Relaxed structures from a DFT study of the etch step (*N)SiF3 + HF(g) → *NH + SiF4(g) (HF breaking the last Si-N back bond, with a neighbouring group of the surface as the proton's relay; once the site has reacted with 2 HF; the site also has a dative bond to *NH2) on amorphous Si3N4 with 4.3 NH2 and 4.3 NH per nm²

They can include metastable forms, forms that only their symmetry keeps from distorting, and reference structures, such as a clean host or a free molecule. Many lattices were held, and may come from another functional. Learned potentials proposed many of the starting structures, and made any amorphous part.

A slab (4 F, 29 H, 45 N and 31 Si atoms), relaxed in r2SCAN+rVV10 with the first 39 atoms held:
109
Lattice="10.7284 0 0 0.5929 10.8538 0 0 0 25" pbc="T T F"
H 2.188 4.547 6
H 5.754 2.33 6.18
H 10.494 4.261 6.169
H 3.997 7.335 6.398
H 6.981 8.052 6.418
H 3.483 2.948 6.589
H 6.258 10.457 6.727
H 5.228 4.859 6.786
Si 1.007 4.577 6.898
H 1.956 8.568 7.009
H 10.335 1.802 7.179
N 3.734 6.919 7.282
Si 5.192 1.868 7.478
N 3.711 2.662 7.536
N 8.811 6.255 7.483
H 2.967 10.382 7.474
N 5.474 0.144 7.553
H 8.732 0.884 7.606
H 11.187 8.916 7.608
N 0.959 6.191 7.706
Si 7.428 7.49 7.714
N 8.138 0.096 7.828
Si 4.791 5.75 7.882
Si 2.231 7.385 7.867
N 10.335 8.554 8.019
N 1.193 3.546 8.275
Si 10.277 6.88 8.401
N 3.258 10.443 8.433
Si 10.619 2.415 8.501
N 6.178 6.616 8.522
Si 6.697 0.455 8.707
N 6.376 2.136 8.839
Si 2.889 3.427 8.774
Si 9.291 9.658 8.783
Si 8.696 4.95 8.914
N 7.897 8.588 8.904
N 9.094 3.269 8.985
N 3.942 4.813 9.137
N 2.371 7.853 9.543
N 0.521 1.117 9.55
Si 2.245 0.79 9.626
Si 3.489 9.257 9.625
Si 7.496 3.022 9.843
N 9.808 5.968 9.783
N 7.278 4.733 9.9
N 4.98 8.618 9.998
Si 6.642 8.908 10.044
N 2.97 2.299 10.083
Si 6.437 6.196 10.215
N 7.101 10.524 10.345
N 9.642 10.5 10.324
Si 3.919 5.108 10.815
N 3.417 10.552 10.805
Si 10.527 0.235 10.894
H 0.347 3.685 11.093
N 2.287 5.435 11.114
Si 1.94 7.122 11.074
N 7.057 7.579 11.093
N 5.036 6.269 11.249
Si 10.045 5.725 11.448
N 7.74 2.405 11.455
Si 8.418 10.317 11.519
N 4.558 3.803 11.645
Si 4.701 7.925 11.611
N 0.958 9.657 11.633
Si 3.617 2.447 11.696
N 10.326 4.037 11.684
N 11.106 7.044 11.764
H 1.9 5.053 11.97
N 3.037 7.981 12.138
N 4.73 1.241 12.218
N 10.514 1.352 12.247
Si 9.367 2.719 12.283
Si 4.378 10.672 12.255
Si 10.625 8.547 12.446
N 8.952 8.849 12.392
Si 6.426 1.735 12.542
H 5.085 4.025 12.485
N 8.767 6.024 12.546
Si 7.919 7.486 12.553
N 5.277 9.254 12.575
N 7.38 0.365 12.913
N 2.337 2.609 12.947
Si 2.139 9.307 12.858
H 8.53 5.285 13.2
Si 1.233 1.274 13.283
N 2.948 10.759 13.318
H 5.763 9.091 13.454
H 7.854 10.64 13.734
N 6.163 2.854 13.814
N 9.007 3.203 13.895
N 0.856 8.766 13.898
F 3.506 4.882 13.995
N 6.994 7.587 14.02
H 6.937 3.401 14.168
Si 2.492 3.693 14.231
H 6.294 6.865 14.16
H 9.778 3.671 14.361
H 8.638 2.515 14.539
H 5.477 2.637 14.524
F 1.132 4.418 14.577
H 0.967 8.034 14.589
N 0.636 1.385 14.928
H 7.567 7.625 14.856
H 10.529 0.804 14.989
H 1.316 0.963 15.558
F 3.004 2.992 15.554
H 10.757 2.538 15.936
F 10.28 3.076 16.585

A slab (29 H, 45 N and 30 Si atoms), relaxed in r2SCAN+rVV10 with the first 39 atoms held:
104
Lattice="10.7284 0 0 0.5929 10.8538 0 0 0 25" pbc="T T F"
H 2.188 4.547 6
H 5.754 2.33 6.18
H 10.494 4.261 6.169
H 3.997 7.335 6.398
H 6.981 8.052 6.418
H 3.483 2.948 6.589
H 6.258 10.457 6.727
H 5.228 4.859 6.786
Si 1.007 4.577 6.898
H 1.956 8.568 7.009
H 10.335 1.802 7.179
N 3.734 6.919 7.282
Si 5.192 1.868 7.478
N 3.711 2.662 7.536
N 8.811 6.255 7.483
H 2.967 10.382 7.474
N 5.474 0.144 7.553
H 8.732 0.884 7.606
H 11.187 8.916 7.608
N 0.959 6.191 7.706
Si 7.428 7.49 7.714
N 8.138 0.096 7.828
Si 4.791 5.75 7.882
Si 2.231 7.385 7.867
N 10.335 8.554 8.019
N 1.193 3.546 8.275
Si 10.277 6.88 8.401
N 3.258 10.443 8.433
Si 10.619 2.415 8.501
N 6.178 6.616 8.522
Si 6.697 0.455 8.707
N 6.376 2.136 8.839
Si 2.889 3.427 8.774
Si 9.291 9.658 8.783
Si 8.696 4.95 8.914
N 7.897 8.588 8.904
N 9.094 3.269 8.985
N 3.942 4.813 9.137
N 2.371 7.853 9.543
Si 2.249 0.795 9.628
N 0.524 1.133 9.573
Si 3.488 9.263 9.63
Si 7.491 3.022 9.842
N 9.817 5.955 9.784
N 7.278 4.734 9.9
N 3.022 2.284 10.036
N 4.978 8.618 10.004
Si 6.642 8.909 10.045
Si 6.439 6.198 10.215
N 7.101 10.525 10.344
N 9.644 10.489 10.324
Si 3.924 5.111 10.817
N 3.405 10.552 10.815
Si 10.521 0.234 10.912
H 0.276 3.668 11.027
Si 1.937 7.136 11.074
N 7.07 7.577 11.088
N 2.298 5.446 11.154
N 5.044 6.271 11.257
N 7.719 2.404 11.455
Si 10.051 5.714 11.452
Si 8.416 10.32 11.52
Si 4.695 7.929 11.615
N 0.961 9.649 11.639
Si 3.598 2.431 11.678
N 4.522 3.809 11.673
N 10.328 4.015 11.704
N 11.102 7.042 11.764
H 2.03 5.18 12.099
N 4.713 1.239 12.228
N 3.033 7.979 12.152
N 10.451 1.311 12.283
Si 9.339 2.689 12.287
Si 4.354 10.673 12.275
Si 10.621 8.546 12.448
N 8.949 8.853 12.401
Si 6.4 1.728 12.54
H 5.044 4.019 12.517
Si 7.926 7.483 12.548
H 1.686 3.337 12.571
N 8.774 6.019 12.552
N 5.275 9.257 12.577
N 2.264 2.522 12.776
N 7.361 0.364 12.91
Si 2.133 9.308 12.88
H 8.545 5.277 13.206
Si 1.217 1.275 13.314
N 2.941 10.743 13.363
H 5.75 9.092 13.46
H 7.841 10.64 13.732
N 6.15 2.83 13.829
N 8.971 3.181 13.911
N 0.843 8.755 13.906
N 7.001 7.581 14.02
H 6.868 3.44 14.19
H 6.342 6.825 14.178
H 8.496 2.456 14.439
H 5.335 2.737 14.415
H 9.851 3.335 14.401
H 0.949 8.029 14.602
H 7.581 7.665 14.848
N 0.627 1.611 14.897
H 10.57 1.032 15.169
H 1.338 1.538 15.616

A slab (29 H, 45 N and 30 Si atoms), relaxed in r2SCAN+rVV10 with the first 39 atoms held:
104
Lattice="10.7284 0 0 0.5929 10.8538 0 0 0 25" pbc="T T F"
H 2.188 4.547 6
H 5.754 2.33 6.18
H 10.494 4.261 6.169
H 3.997 7.335 6.398
H 6.981 8.052 6.418
H 3.483 2.948 6.589
H 6.258 10.457 6.727
H 5.228 4.859 6.786
Si 1.007 4.577 6.898
H 1.956 8.568 7.009
H 10.335 1.802 7.179
N 3.734 6.919 7.282
Si 5.192 1.868 7.478
N 3.711 2.662 7.536
N 8.811 6.255 7.483
H 2.967 10.382 7.474
N 5.474 0.144 7.553
H 8.732 0.884 7.606
H 11.187 8.916 7.608
N 0.959 6.191 7.706
Si 7.428 7.49 7.714
N 8.138 0.096 7.828
Si 4.791 5.75 7.882
Si 2.231 7.385 7.867
N 10.335 8.554 8.019
N 1.193 3.546 8.275
Si 10.277 6.88 8.401
N 3.258 10.443 8.433
Si 10.619 2.415 8.501
N 6.178 6.616 8.522
Si 6.697 0.455 8.707
N 6.376 2.136 8.839
Si 2.889 3.427 8.774
Si 9.291 9.658 8.783
Si 8.696 4.95 8.914
N 7.897 8.588 8.904
N 9.094 3.269 8.985
N 3.942 4.813 9.137
N 2.371 7.853 9.543
Si 2.249 0.795 9.628
N 0.524 1.132 9.573
Si 3.488 9.263 9.63
Si 7.491 3.022 9.842
N 9.817 5.955 9.784
N 7.278 4.734 9.899
N 3.022 2.284 10.036
N 4.978 8.618 10.004
Si 6.642 8.91 10.046
Si 6.44 6.198 10.215
N 7.101 10.526 10.344
N 9.644 10.489 10.325
Si 3.924 5.111 10.817
N 3.405 10.552 10.815
Si 10.521 0.234 10.911
H 0.273 3.671 11.021
Si 1.937 7.136 11.075
N 7.07 7.577 11.088
N 2.297 5.447 11.154
N 5.044 6.271 11.257
N 7.719 2.403 11.454
Si 10.05 5.715 11.452
Si 8.416 10.321 11.521
Si 4.696 7.929 11.615
N 0.962 9.649 11.639
Si 3.596 2.431 11.679
N 4.519 3.81 11.675
N 10.328 4.016 11.703
N 11.102 7.042 11.764
H 2.029 5.18 12.098
N 4.711 1.24 12.23
N 3.034 7.979 12.152
N 10.45 1.311 12.282
Si 9.34 2.689 12.285
Si 4.354 10.673 12.275
Si 10.621 8.547 12.448
N 8.949 8.853 12.402
Si 6.4 1.729 12.539
H 5.046 4.018 12.516
Si 7.926 7.484 12.548
H 1.676 3.331 12.561
N 8.773 6.019 12.551
N 5.276 9.258 12.576
N 2.257 2.52 12.773
N 7.359 0.363 12.911
Si 2.133 9.307 12.88
H 8.55 5.279 13.211
Si 1.215 1.271 13.314
N 2.942 10.742 13.364
H 5.75 9.092 13.459
H 7.837 10.64 13.733
N 6.154 2.835 13.826
N 8.973 3.181 13.909
N 0.843 8.754 13.906
N 7.002 7.582 14.021
H 6.873 3.448 14.18
H 6.345 6.825 14.184
H 8.492 2.458 14.436
H 5.342 2.746 14.416
H 9.852 3.331 14.402
H 0.949 8.026 14.6
H 7.58 7.675 14.849
N 0.616 1.595 14.896
H 10.544 1.026 15.149
H 1.315 1.498 15.623
